Relaxed crystal structures

Ca4Sb2S (I-42d), relaxed in HSE06:
{"group": "I-42d", "cell": {"a": 9.143, "c": 9.514}, "sites": [["Ca", "16e", 0.0706, 0.192, 0.3057], ["Sb", "8d", 0.3713, 0.25, 0.125], ["S", "4a", 0, 0, 0]]}

Ca4As2Se (I-42d), relaxed in HSE06:
{"group": "I-42d", "cell": {"a": 8.935, "c": 8.938}, "sites": [["Ca", "16e", 0.0708, 0.1802, 0.3121], ["As", "8d", 0.3672, 0.25, 0.125], ["Se", "4a", 0, 0, 0]]}

Sr4As2S (I-42d), relaxed in HSE06:
{"group": "I-42d", "cell": {"a": 9.349, "c": 9.394}, "sites": [["Sr", "16e", 0.0684, 0.1857, 0.3108], ["As", "8d", 0.3687, 0.25, 0.125], ["S", "4a", 0, 0, 0]]}

Mg4As2S (I-42d), relaxed in HSE06:
{"group": "I-42d", "cell": {"a": 8.001, "c": 8.212}, "sites": [["Mg", "16e", 0.0758, 0.1806, 0.3065], ["As", "8d", 0.3618, 0.25, 0.125], ["S", "4a", 0, 0, 0]]}

Sr4Sb2Te (I-42d), relaxed in HSE06:
{"group": "I-42d", "cell": {"a": 9.998, "c": 9.99}, "sites": [["Sr", "16e", 0.0731, 0.1772, 0.3094], ["Sb", "8d", 0.3683, 0.25, 0.125], ["Te", "4a", 0, 0, 0]]}
